Relaxed crystal structures

Be8CoAl8Si7N24 (P1), relaxed in r2SCAN:
{"group": "P1", "cell": {"a": 7.618, "b": 7.618, "c": 7.616, "alpha": 84.82, "beta": 84.69, "gamma": 84.73}, "sites": [["Be", "1a", 0.458, 0, 0.5424], ["Be", "1a", 0.2908, 0.0008, 0.2034], ["Be", "1a", 0.9619, 0.0025, 0.0369], ["Be", "1a", 0.7933, 0.0032, 0.7039], ["Be", "1a", 0.9594, 0.5027, 0.539], ["Be", "1a", 0.7949, 0.5048, 0.2047], ["Be", "1a", 0.4581, 0.5041, 0.0365], ["Be", "1a", 0.293, 0.5035, 0.7039], ["Al", "1a", 0.122, 0.3296, 0.0339], ["Al", "1a", 0.2883, 0.3316, 0.3679], ["Al", "1a", 0.6229, 0.3299, 0.5354], ["Al", "1a", 0.7894, 0.3307, 0.8673], ["Al", "1a", 0.6216, 0.8286, 0.033], ["Al", "1a", 0.7898, 0.8289, 0.369], ["Al", "1a", 0.1222, 0.8291, 0.5341], ["Al", "1a", 0.2892, 0.8303, 0.8676], ["Co", "1a", 0.6211, 0.1642, 0.2006], ["Si", "1a", 0.4551, 0.1637, 0.864], ["Si", "1a", 0.1215, 0.1622, 0.7017], ["Si", "1a", 0.9589, 0.1628, 0.3683], ["Si", "1a", 0.1223, 0.662, 0.2016], ["Si", "1a", 0.957, 0.6624, 0.867], ["Si", "1a", 0.6225, 0.6623, 0.7016], ["Si", "1a", 0.4573, 0.662, 0.3667], ["N", "1a", 0.2511, 0.469, 0.1561], ["N", "1a", 0.9115, 0.47, -0.0034], ["N", "1a", 0.254, 0.2862, 0.8165], ["N", "1a", 0.5669, 0.2963, -0.0138], ["N", "1a", 0.4176, 0.1147, 0.3381], ["N", "1a", 0.0855, 0.12, 0.1738], ["N", "1a", 0.7522, 0.4702, 0.6565], ["N", "1a", 0.412, 0.4693, 0.4962], ["N", "1a", 0.7646, 0.294, 0.3247], ["N", "1a", 0.074, 0.2863, 0.5023], ["N", "1a", 0.9285, 0.1203, 0.8303], ["N", "1a", 0.5843, 0.1185, 0.6719], ["N", "1a", 0.7603, 0.9589, 0.1534], ["N", "1a", 0.4118, 0.9709, -0.0039], ["N", "1a", 0.7565, 0.7862, 0.8168], ["N", "1a", 0.0741, 0.7852, 0.0007], ["N", "1a", 0.9308, 0.6205, 0.3317], ["N", "1a", 0.5853, 0.62, 0.1738], ["N", "1a", 0.2499, 0.9684, 0.6578], ["N", "1a", 0.9119, 0.9698, 0.4963], ["N", "1a", 0.2562, 0.7851, 0.3174], ["N", "1a", 0.5726, 0.7856, 0.5009], ["N", "1a", 0.4288, 0.6224, 0.8292], ["N", "1a", 0.0856, 0.6202, 0.6742]]}

Be8CoAl8Si7N24 (P1), relaxed in PBE0:
{"group": "P1", "cell": {"a": 7.603, "b": 7.604, "c": 7.604, "alpha": 84.87, "beta": 84.73, "gamma": 84.78}, "sites": [["Be", "1a", 0.458, 0, 0.5424], ["Be", "1a", 0.2903, 0.0008, 0.2032], ["Be", "1a", 0.9615, 0.0026, 0.0371], ["Be", "1a", 0.7929, 0.0031, 0.7041], ["Be", "1a", 0.959, 0.5028, 0.5389], ["Be", "1a", 0.7944, 0.5047, 0.2048], ["Be", "1a", 0.4576, 0.5042, 0.0367], ["Be", "1a", 0.2926, 0.5035, 0.7041], ["Al", "1a", 0.1215, 0.3294, 0.0337], ["Al", "1a", 0.2873, 0.3318, 0.368], ["Al", "1a", 0.6222, 0.3297, 0.5355], ["Al", "1a", 0.7889, 0.3306, 0.8669], ["Al", "1a", 0.6207, 0.8281, 0.0326], ["Al", "1a", 0.7891, 0.8286, 0.3691], ["Al", "1a", 0.1217, 0.8289, 0.5338], ["Al", "1a", 0.2882, 0.8301, 0.8673], ["Co", "1a", 0.6204, 0.1642, 0.2002], ["Si", "1a", 0.4543, 0.1633, 0.8637], ["Si", "1a", 0.1208, 0.1622, 0.7013], ["Si", "1a", 0.9581, 0.1625, 0.3681], ["Si", "1a", 0.1215, 0.6621, 0.2012], ["Si", "1a", 0.9561, 0.6624, 0.8668], ["Si", "1a", 0.6217, 0.6623, 0.7013], ["Si", "1a", 0.4564, 0.662, 0.3665], ["N", "1a", 0.2508, 0.4692, 0.1559], ["N", "1a", 0.9108, 0.4701, -0.0032], ["N", "1a", 0.2536, 0.2862, 0.8161], ["N", "1a", 0.5663, 0.2958, -0.0132], ["N", "1a", 0.4175, 0.1148, 0.338], ["N", "1a", 0.0851, 0.1198, 0.1738], ["N", "1a", 0.7519, 0.4704, 0.6563], ["N", "1a", 0.4112, 0.4696, 0.4965], ["N", "1a", 0.7634, 0.2935, 0.3241], ["N", "1a", 0.0729, 0.2863, 0.5021], ["N", "1a", 0.9281, 0.1201, 0.8304], ["N", "1a", 0.5841, 0.1183, 0.6721], ["N", "1a", 0.7592, 0.9593, 0.1534], ["N", "1a", 0.4109, 0.9709, -0.0038], ["N", "1a", 0.7558, 0.7862, 0.8164], ["N", "1a", 0.0729, 0.7854, 0.0007], ["N", "1a", 0.9302, 0.6203, 0.3317], ["N", "1a", 0.5848, 0.6196, 0.1739], ["N", "1a", 0.2498, 0.9687, 0.6574], ["N", "1a", 0.9113, 0.9698, 0.4966], ["N", "1a", 0.2556, 0.7853, 0.3169], ["N", "1a", 0.5717, 0.7856, 0.5009], ["N", "1a", 0.4283, 0.6221, 0.8296], ["N", "1a", 0.0852, 0.62, 0.6743]]}

Be7Al8ReSi8N24 (P1), relaxed in r2SCAN:
{"group": "P1", "cell": {"a": 7.626, "b": 7.663, "c": 7.665, "alpha": 84.42, "beta": 84.61, "gamma": 84.76}, "sites": [["Re", "1a", 0.5012, 1.0231, 0.5771], ["Be", "1a", 0.2879, -0.0026, 0.207], ["Be", "1a", 0.9606, 0.0002, 0.0451], ["Be", "1a", 0.8147, -0.0014, 0.7213], ["Be", "1a", 0.9593, 0.5029, 0.5424], ["Be", "1a", 0.7919, 0.5, 0.2027], ["Be", "1a", 0.4577, 0.5001, 0.0445], ["Be", "1a", 0.2941, 0.5014, 0.707], ["Al", "1a", 0.1168, 0.3256, 0.0388], ["Al", "1a", 0.2874, 0.324, 0.3711], ["Al", "1a", 0.6275, 0.3409, 0.5349], ["Al", "1a", 0.7809, 0.3204, 0.8659], ["Al", "1a", 0.6205, 0.8284, 0.0379], ["Al", "1a", 0.7889, 0.8258, 0.3658], ["Al", "1a", 0.1181, 0.8237, 0.5338], ["Al", "1a", 0.2896, 0.827, 0.8673], ["Si", "1a", 0.6202, 0.1592, 0.2109], ["Si", "1a", 0.4545, 0.1654, 0.8859], ["Si", "1a", 0.1247, 0.1623, 0.7061], ["Si", "1a", 0.9551, 0.1599, 0.3729], ["Si", "1a", 0.121, 0.6573, 0.203], ["Si", "1a", 0.9567, 0.656, 0.8706], ["Si", "1a", 0.6222, 0.6613, 0.7061], ["Si", "1a", 0.4537, 0.6563, 0.3655], ["N", "1a", 0.2476, 0.4646, 0.1602], ["N", "1a", 0.9072, 0.4637, -0.0032], ["N", "1a", 0.2576, 0.285, 0.823], ["N", "1a", 0.5682, 0.2887, 0.0177], ["N", "1a", 0.4179, 0.1146, 0.3206], ["N", "1a", 0.0812, 0.1159, 0.1803], ["N", "1a", 0.7554, 0.4746, 0.6596], ["N", "1a", 0.4094, 0.4653, 0.4974], ["N", "1a", 0.7564, 0.2851, 0.3215], ["N", "1a", 0.0705, 0.2831, 0.5063], ["N", "1a", 0.9389, 0.1173, 0.841], ["N", "1a", 0.6273, 0.1547, 0.7192], ["N", "1a", 0.7493, 0.9681, 0.1587], ["N", "1a", 0.4081, 0.966, 0.0004], ["N", "1a", 0.7569, 0.7851, 0.8227], ["N", "1a", 0.0727, 0.7802, 0.0033], ["N", "1a", 0.9287, 0.6178, 0.3319], ["N", "1a", 0.583, 0.6177, 0.1743], ["N", "1a", 0.2381, 0.9642, 0.6585], ["N", "1a", 0.9048, 0.9666, 0.5017], ["N", "1a", 0.2533, 0.7806, 0.3194], ["N", "1a", 0.5776, 0.7674, 0.4968], ["N", "1a", 0.429, 0.6168, 0.8326], ["N", "1a", 0.0853, 0.6168, 0.6772]]}

Be7FeAl8Si8N24 (P1), relaxed in r2SCAN:
{"group": "P1", "cell": {"a": 7.621, "b": 7.656, "c": 7.653, "alpha": 84.7, "beta": 84.89, "gamma": 84.87}, "sites": [["Fe", "1a", 0.4682, 1.009, 0.5387], ["Be", "1a", 0.2896, 0.0018, 0.2013], ["Be", "1a", 0.9571, 0.001, 0.0429], ["Be", "1a", 0.7979, 0.0015, 0.7132], ["Be", "1a", 0.9589, 0.4998, 0.5431], ["Be", "1a", 0.7927, 0.5005, 0.206], ["Be", "1a", 0.4585, 0.5012, 0.0413], ["Be", "1a", 0.2925, 0.4993, 0.7071], ["Al", "1a", 0.119, 0.3268, 0.0376], ["Al", "1a", 0.284, 0.3286, 0.3677], ["Al", "1a", 0.6244, 0.3317, 0.5389], ["Al", "1a", 0.7867, 0.3263, 0.8694], ["Al", "1a", 0.6201, 0.8271, 0.0365], ["Al", "1a", 0.7907, 0.8243, 0.3674], ["Al", "1a", 0.1181, 0.8237, 0.5382], ["Al", "1a", 0.2863, 0.8245, 0.8717], ["Si", "1a", 0.6224, 0.163, 0.2012], ["Si", "1a", 0.4557, 0.1635, 0.8772], ["Si", "1a", 0.1185, 0.1598, 0.7083], ["Si", "1a", 0.9546, 0.1577, 0.3717], ["Si", "1a", 0.1214, 0.6592, 0.2047], ["Si", "1a", 0.9557, 0.6584, 0.8712], ["Si", "1a", 0.6239, 0.6571, 0.7052], ["Si", "1a", 0.4563, 0.6538, 0.3683], ["N", "1a", 0.2489, 0.468, 0.1576], ["N", "1a", 0.9089, 0.4663, -0.0005], ["N", "1a", 0.2553, 0.2829, 0.8224], ["N", "1a", 0.5723, 0.2885, 0.0056], ["N", "1a", 0.4204, 0.1268, 0.3095], ["N", "1a", 0.081, 0.1176, 0.1779], ["N", "1a", 0.7541, 0.4671, 0.6609], ["N", "1a", 0.4093, 0.4621, 0.4983], ["N", "1a", 0.7539, 0.2823, 0.3227], ["N", "1a", 0.0707, 0.281, 0.5055], ["N", "1a", 0.9281, 0.1194, 0.8383], ["N", "1a", 0.5986, 0.1314, 0.6944], ["N", "1a", 0.7481, 0.9674, 0.1592], ["N", "1a", 0.4095, 0.9664, -0.0032], ["N", "1a", 0.7555, 0.7833, 0.8212], ["N", "1a", 0.0704, 0.7821, 0.006], ["N", "1a", 0.9302, 0.6159, 0.3332], ["N", "1a", 0.5837, 0.6168, 0.1749], ["N", "1a", 0.2326, 0.9622, 0.6701], ["N", "1a", 0.9078, 0.9654, 0.4996], ["N", "1a", 0.2558, 0.7815, 0.3223], ["N", "1a", 0.5826, 0.7637, 0.4986], ["N", "1a", 0.4291, 0.6175, 0.8315], ["N", "1a", 0.084, 0.615, 0.6788]]}

Be8MnAl7Si8N24 (P1), relaxed in r2SCAN:
{"group": "P1", "cell": {"a": 7.613, "b": 7.615, "c": 7.601, "alpha": 85.23, "beta": 85.24, "gamma": 85.14}, "sites": [["Be", "1a", 0.458, 0, 0.5424], ["Be", "1a", 0.296, -0.0019, 0.214], ["Be", "1a", 0.9675, 0.0009, 0.0571], ["Be", "1a", 0.7709, -0.0186, 0.6911], ["Be", "1a", 0.9594, 0.5022, 0.5464], ["Be", "1a", 0.7915, 0.5053, 0.211], ["Be", "1a", 0.4557, 0.4994, 0.0423], ["Be", "1a", 0.297, 0.5015, 0.7084], ["Mn", "1a", 0.1057, 0.3105, 0.0264], ["Al", "1a", 0.2856, 0.3244, 0.3671], ["Al", "1a", 0.6202, 0.3272, 0.5382], ["Al", "1a", 0.7882, 0.3366, 0.8759], ["Al", "1a", 0.6208, 0.8276, 0.039], ["Al", "1a", 0.788, 0.8263, 0.371], ["Al", "1a", 0.1207, 0.8264, 0.5389], ["Al", "1a", 0.2887, 0.8292, 0.8721], ["Si", "1a", 0.6247, 0.1599, 0.208], ["Si", "1a", 0.4619, 0.1616, 0.8735], ["Si", "1a", 0.1349, 0.1675, 0.7075], ["Si", "1a", 0.9558, 0.16, 0.3809], ["Si", "1a", 0.1198, 0.6567, 0.2049], ["Si", "1a", 0.9562, 0.666, 0.8732], ["Si", "1a", 0.6208, 0.6596, 0.7066], ["Si", "1a", 0.455, 0.6591, 0.3719], ["N", "1a", 0.2446, 0.4618, 0.1559], ["N", "1a", 0.8961, 0.4861, 0.0057], ["N", "1a", 0.2778, 0.29, 0.8069], ["N", "1a", 0.576, 0.2844, 0.0088], ["N", "1a", 0.4327, 0.1175, 0.3373], ["N", "1a", 0.09, 0.1033, 0.201], ["N", "1a", 0.7499, 0.4678, 0.6616], ["N", "1a", 0.411, 0.4665, 0.4971], ["N", "1a", 0.7583, 0.2838, 0.3248], ["N", "1a", 0.0719, 0.2861, 0.5111], ["N", "1a", 0.9624, 0.1503, 0.8689], ["N", "1a", 0.591, 0.1173, 0.6806], ["N", "1a", 0.7529, 0.9671, 0.1617], ["N", "1a", 0.4118, 0.9698, 0.0015], ["N", "1a", 0.7547, 0.789, 0.8206], ["N", "1a", 0.074, 0.7878, 0.0073], ["N", "1a", 0.929, 0.6195, 0.338], ["N", "1a", 0.5819, 0.62, 0.1798], ["N", "1a", 0.2509, 0.9683, 0.6607], ["N", "1a", 0.9073, 0.9665, 0.5087], ["N", "1a", 0.2554, 0.7795, 0.3239], ["N", "1a", 0.5723, 0.784, 0.5067], ["N", "1a", 0.43, 0.6207, 0.8358], ["N", "1a", 0.0849, 0.6195, 0.682]]}

Be7NiAl8Si8N24 (P1), relaxed in r2SCAN:
{"group": "P1", "cell": {"a": 7.617, "b": 7.663, "c": 7.632, "alpha": 84.71, "beta": 84.91, "gamma": 84.96}, "sites": [["Ni", "1a", 0.4649, 0.9965, 0.5414], ["Be", "1a", 0.291, 0.0024, 0.2034], ["Be", "1a", 0.9571, 0.0012, 0.0428], ["Be", "1a", 0.7957, 0.0019, 0.7111], ["Be", "1a", 0.9587, 0.4995, 0.5431], ["Be", "1a", 0.7931, 0.5001, 0.206], ["Be", "1a", 0.4585, 0.5008, 0.0411], ["Be", "1a", 0.2926, 0.5, 0.707], ["Al", "1a", 0.1199, 0.3271, 0.038], ["Al", "1a", 0.2848, 0.3284, 0.3694], ["Al", "1a", 0.623, 0.3306, 0.5383], ["Al", "1a", 0.7871, 0.3258, 0.8705], ["Al", "1a", 0.62, 0.8273, 0.0362], ["Al", "1a", 0.7914, 0.824, 0.3667], ["Al", "1a", 0.1174, 0.8243, 0.5373], ["Al", "1a", 0.2865, 0.8251, 0.8722], ["Si", "1a", 0.6217, 0.1624, 0.2023], ["Si", "1a", 0.4553, 0.1631, 0.8745], ["Si", "1a", 0.1182, 0.1608, 0.7079], ["Si", "1a", 0.9546, 0.1583, 0.3714], ["Si", "1a", 0.1222, 0.6592, 0.2048], ["Si", "1a", 0.9556, 0.6585, 0.8713], ["Si", "1a", 0.6247, 0.6553, 0.7056], ["Si", "1a", 0.457, 0.6532, 0.3678], ["N", "1a", 0.2495, 0.4682, 0.1582], ["N", "1a", 0.9097, 0.4662, -0.0003], ["N", "1a", 0.2548, 0.2833, 0.822], ["N", "1a", 0.5717, 0.287, 0.0052], ["N", "1a", 0.4216, 0.1277, 0.3156], ["N", "1a", 0.0819, 0.1177, 0.1779], ["N", "1a", 0.7541, 0.4654, 0.6615], ["N", "1a", 0.4091, 0.4633, 0.4989], ["N", "1a", 0.7544, 0.2827, 0.3221], ["N", "1a", 0.0704, 0.2817, 0.5054], ["N", "1a", 0.9273, 0.1188, 0.8375], ["N", "1a", 0.595, 0.13, 0.6895], ["N", "1a", 0.7479, 0.9675, 0.1594], ["N", "1a", 0.4098, 0.967, -0.0029], ["N", "1a", 0.7556, 0.7828, 0.821], ["N", "1a", 0.0705, 0.7825, 0.0059], ["N", "1a", 0.9308, 0.6161, 0.3333], ["N", "1a", 0.5843, 0.6165, 0.174], ["N", "1a", 0.2337, 0.964, 0.6685], ["N", "1a", 0.9076, 0.9658, 0.4991], ["N", "1a", 0.2568, 0.7821, 0.3221], ["N", "1a", 0.5848, 0.7608, 0.4984], ["N", "1a", 0.4289, 0.618, 0.8316], ["N", "1a", 0.0841, 0.6159, 0.6786]]}

CuBe8Al7Si8N24 (P1), relaxed in r2SCAN:
{"group": "P1", "cell": {"a": 7.6, "b": 7.603, "c": 7.594, "alpha": 84.67, "beta": 85.24, "gamma": 84.94}, "sites": [["Be", "1a", 0.458, 0, 0.5424], ["Be", "1a", 0.294, 0.0018, 0.2067], ["Be", "1a", 0.9571, 0.0013, 0.0415], ["Be", "1a", 0.7925, 0.001, 0.7076], ["Be", "1a", 0.9569, 0.5012, 0.5434], ["Be", "1a", 0.7893, 0.5023, 0.2101], ["Be", "1a", 0.457, 0.5, 0.0395], ["Be", "1a", 0.2924, 0.499, 0.7077], ["Cu", "1a", 0.1196, 0.325, 0.0296], ["Al", "1a", 0.2854, 0.3259, 0.3699], ["Al", "1a", 0.6189, 0.3268, 0.538], ["Al", "1a", 0.7883, 0.3268, 0.8721], ["Al", "1a", 0.6194, 0.8275, 0.0364], ["Al", "1a", 0.7857, 0.8281, 0.3706], ["Al", "1a", 0.1192, 0.8264, 0.5375], ["Al", "1a", 0.2871, 0.827, 0.87], ["Si", "1a", 0.6195, 0.1607, 0.2046], ["Si", "1a", 0.4563, 0.1603, 0.8686], ["Si", "1a", 0.124, 0.1608, 0.7041], ["Si", "1a", 0.9517, 0.1621, 0.3735], ["Si", "1a", 0.1171, 0.6611, 0.2053], ["Si", "1a", 0.955, 0.661, 0.8717], ["Si", "1a", 0.6202, 0.66, 0.7051], ["Si", "1a", 0.4535, 0.6607, 0.3702], ["N", "1a", 0.2513, 0.4709, 0.1609], ["N", "1a", 0.8985, 0.4738, 0.0064], ["N", "1a", 0.2649, 0.2832, 0.8069], ["N", "1a", 0.5712, 0.2843, 0.0039], ["N", "1a", 0.4274, 0.118, 0.3335], ["N", "1a", 0.0809, 0.1102, 0.1839], ["N", "1a", 0.7493, 0.4672, 0.6604], ["N", "1a", 0.4088, 0.4676, 0.498], ["N", "1a", 0.7526, 0.2847, 0.3219], ["N", "1a", 0.0696, 0.2852, 0.504], ["N", "1a", 0.9309, 0.1197, 0.8342], ["N", "1a", 0.5876, 0.1157, 0.6779], ["N", "1a", 0.7488, 0.968, 0.1589], ["N", "1a", 0.4088, 0.9678, -0.0007], ["N", "1a", 0.7544, 0.7844, 0.8211], ["N", "1a", 0.0706, 0.7854, 0.0044], ["N", "1a", 0.9262, 0.6195, 0.3354], ["N", "1a", 0.5811, 0.6194, 0.1782], ["N", "1a", 0.2496, 0.9659, 0.6583], ["N", "1a", 0.9086, 0.9671, 0.5007], ["N", "1a", 0.2526, 0.7845, 0.3211], ["N", "1a", 0.5704, 0.7841, 0.5042], ["N", "1a", 0.428, 0.6185, 0.8333], ["N", "1a", 0.0828, 0.6171, 0.6798]]}

Be8Al8MoSi7N24 (P1), relaxed in r2SCAN:
{"group": "P1", "cell": {"a": 7.64, "b": 7.637, "c": 7.635, "alpha": 85.15, "beta": 85.05, "gamma": 85.01}, "sites": [["Be", "1a", 0.458, 0, 0.5424], ["Be", "1a", 0.2857, 0.001, 0.2106], ["Be", "1a", 0.9674, -0.0016, 0.0367], ["Be", "1a", 0.7975, 0.0021, 0.7003], ["Be", "1a", 0.9624, 0.5007, 0.5355], ["Be", "1a", 0.7988, 0.4978, 0.2031], ["Be", "1a", 0.4619, 0.5065, 0.0316], ["Be", "1a", 0.2964, 0.5057, 0.7011], ["Al", "1a", 0.1247, 0.3271, 0.0317], ["Al", "1a", 0.2845, 0.3332, 0.3711], ["Al", "1a", 0.6274, 0.3287, 0.5272], ["Al", "1a", 0.7954, 0.3343, 0.8582], ["Al", "1a", 0.631, 0.8188, 0.0282], ["Al", "1a", 0.7983, 0.8215, 0.3683], ["Al", "1a", 0.1272, 0.8279, 0.5337], ["Al", "1a", 0.2964, 0.8341, 0.8706], ["Mo", "1a", 0.6056, 0.1475, 0.1834], ["Si", "1a", 0.4591, 0.1682, 0.8528], ["Si", "1a", 0.1222, 0.161, 0.6999], ["Si", "1a", 0.9584, 0.161, 0.3648], ["Si", "1a", 0.1265, 0.6588, 0.1993], ["Si", "1a", 0.964, 0.6616, 0.8635], ["Si", "1a", 0.6267, 0.6624, 0.6966], ["Si", "1a", 0.4609, 0.6605, 0.3635], ["N", "1a", 0.2552, 0.466, 0.1545], ["N", "1a", 0.9168, 0.47, -0.008], ["N", "1a", 0.256, 0.286, 0.8132], ["N", "1a", 0.5704, 0.3065, -0.0308], ["N", "1a", 0.4031, 0.1126, 0.346], ["N", "1a", 0.0865, 0.1183, 0.171], ["N", "1a", 0.7551, 0.4712, 0.6496], ["N", "1a", 0.4152, 0.4695, 0.4945], ["N", "1a", 0.766, 0.289, 0.3181], ["N", "1a", 0.0727, 0.2845, 0.502], ["N", "1a", 0.9301, 0.1201, 0.8288], ["N", "1a", 0.588, 0.1177, 0.6652], ["N", "1a", 0.7727, 0.9429, 0.1511], ["N", "1a", 0.4263, 0.979, -0.0004], ["N", "1a", 0.7632, 0.7842, 0.8119], ["N", "1a", 0.0826, 0.7832, -0.0014], ["N", "1a", 0.9368, 0.6149, 0.3287], ["N", "1a", 0.5874, 0.6158, 0.1715], ["N", "1a", 0.2525, 0.9676, 0.6618], ["N", "1a", 0.9173, 0.9673, 0.4943], ["N", "1a", 0.2594, 0.783, 0.316], ["N", "1a", 0.5772, 0.7851, 0.4967], ["N", "1a", 0.4338, 0.6283, 0.8268], ["N", "1a", 0.09, 0.6189, 0.6709]]}

Be8Al8VSi7N24 (P1), relaxed in r2SCAN:
{"group": "P1", "cell": {"a": 7.615, "b": 7.62, "c": 7.617, "alpha": 84.96, "beta": 84.97, "gamma": 84.97}, "sites": [["Be", "1a", 0.458, 0, 0.5424], ["Be", "1a", 0.2879, 0.0014, 0.2038], ["Be", "1a", 0.9633, 0.0019, 0.0355], ["Be", "1a", 0.7941, 0.0028, 0.7013], ["Be", "1a", 0.9591, 0.5022, 0.5363], ["Be", "1a", 0.7939, 0.4997, 0.2028], ["Be", "1a", 0.4598, 0.5042, 0.034], ["Be", "1a", 0.2935, 0.505, 0.702], ["Al", "1a", 0.122, 0.3293, 0.0315], ["Al", "1a", 0.2839, 0.3344, 0.368], ["Al", "1a", 0.623, 0.329, 0.5298], ["Al", "1a", 0.79, 0.3319, 0.8628], ["Al", "1a", 0.6246, 0.824, 0.0295], ["Al", "1a", 0.792, 0.8257, 0.3659], ["Al", "1a", 0.123, 0.829, 0.5327], ["Al", "1a", 0.2914, 0.832, 0.8676], ["V", "1a", 0.6098, 0.1514, 0.1939], ["Si", "1a", 0.4563, 0.1662, 0.8593], ["Si", "1a", 0.1208, 0.1623, 0.6995], ["Si", "1a", 0.9552, 0.1621, 0.3653], ["Si", "1a", 0.1228, 0.6617, 0.1991], ["Si", "1a", 0.9589, 0.6623, 0.8644], ["Si", "1a", 0.6233, 0.6621, 0.6982], ["Si", "1a", 0.4574, 0.662, 0.3644], ["N", "1a", 0.2517, 0.4692, 0.1539], ["N", "1a", 0.9125, 0.4702, -0.0066], ["N", "1a", 0.2543, 0.2867, 0.8142], ["N", "1a", 0.569, 0.2973, -0.0183], ["N", "1a", 0.4151, 0.1191, 0.3403], ["N", "1a", 0.0857, 0.1203, 0.1723], ["N", "1a", 0.7519, 0.4704, 0.652], ["N", "1a", 0.4114, 0.4704, 0.4949], ["N", "1a", 0.7598, 0.2886, 0.3178], ["N", "1a", 0.0713, 0.2859, 0.5006], ["N", "1a", 0.9286, 0.1206, 0.8283], ["N", "1a", 0.5847, 0.1183, 0.669], ["N", "1a", 0.763, 0.9563, 0.15], ["N", "1a", 0.4169, 0.9746, -0.0021], ["N", "1a", 0.7583, 0.7855, 0.8137], ["N", "1a", 0.0766, 0.7855, -0.0015], ["N", "1a", 0.932, 0.6184, 0.3287], ["N", "1a", 0.5852, 0.6186, 0.1723], ["N", "1a", 0.2505, 0.9688, 0.658], ["N", "1a", 0.9125, 0.9683, 0.494], ["N", "1a", 0.2568, 0.786, 0.3155], ["N", "1a", 0.5736, 0.7862, 0.498], ["N", "1a", 0.4303, 0.6249, 0.8277], ["N", "1a", 0.0864, 0.62, 0.6718]]}

Be8Al8RuSi7N24 (P1), relaxed in r2SCAN:
{"group": "P1", "cell": {"a": 7.63, "b": 7.628, "c": 7.615, "alpha": 85.12, "beta": 85.06, "gamma": 84.95}, "sites": [["Be", "1a", 0.458, 0, 0.5424], ["Be", "1a", 0.2842, 0.0009, 0.2097], ["Be", "1a", 0.9657, 0.0008, 0.0361], ["Be", "1a", 0.7954, 0.0023, 0.7001], ["Be", "1a", 0.9595, 0.5007, 0.5347], ["Be", "1a", 0.7943, 0.4968, 0.2017], ["Be", "1a", 0.4602, 0.5067, 0.0338], ["Be", "1a", 0.294, 0.5052, 0.7005], ["Al", "1a", 0.1228, 0.3277, 0.0308], ["Al", "1a", 0.2836, 0.3336, 0.3692], ["Al", "1a", 0.6245, 0.3275, 0.5249], ["Al", "1a", 0.7932, 0.3333, 0.8598], ["Al", "1a", 0.6284, 0.821, 0.028], ["Al", "1a", 0.7948, 0.8234, 0.3684], ["Al", "1a", 0.1246, 0.8281, 0.5328], ["Al", "1a", 0.2935, 0.8333, 0.8697], ["Ru", "1a", 0.601, 0.1445, 0.1812], ["Si", "1a", 0.4568, 0.1676, 0.854], ["Si", "1a", 0.12, 0.1615, 0.6983], ["Si", "1a", 0.9545, 0.1607, 0.3621], ["Si", "1a", 0.123, 0.6592, 0.1989], ["Si", "1a", 0.9608, 0.6618, 0.8628], ["Si", "1a", 0.6241, 0.6614, 0.6964], ["Si", "1a", 0.4581, 0.6611, 0.363], ["N", "1a", 0.2526, 0.4669, 0.1536], ["N", "1a", 0.9144, 0.4703, -0.0084], ["N", "1a", 0.2541, 0.2863, 0.8122], ["N", "1a", 0.5681, 0.305, -0.0263], ["N", "1a", 0.4024, 0.1113, 0.3435], ["N", "1a", 0.085, 0.1188, 0.1696], ["N", "1a", 0.752, 0.4695, 0.6496], ["N", "1a", 0.4127, 0.4696, 0.4938], ["N", "1a", 0.7609, 0.2878, 0.3143], ["N", "1a", 0.0705, 0.2845, 0.4993], ["N", "1a", 0.9285, 0.1202, 0.828], ["N", "1a", 0.5861, 0.1178, 0.6659], ["N", "1a", 0.7704, 0.9456, 0.1497], ["N", "1a", 0.4229, 0.9786, -0.0006], ["N", "1a", 0.7601, 0.7842, 0.8111], ["N", "1a", 0.0788, 0.7842, -0.002], ["N", "1a", 0.9326, 0.6157, 0.3279], ["N", "1a", 0.5847, 0.6174, 0.1708], ["N", "1a", 0.2511, 0.968, 0.6598], ["N", "1a", 0.9147, 0.9678, 0.494], ["N", "1a", 0.2563, 0.7832, 0.3153], ["N", "1a", 0.5744, 0.7855, 0.4967], ["N", "1a", 0.4312, 0.6266, 0.8268], ["N", "1a", 0.0874, 0.6189, 0.6702]]}
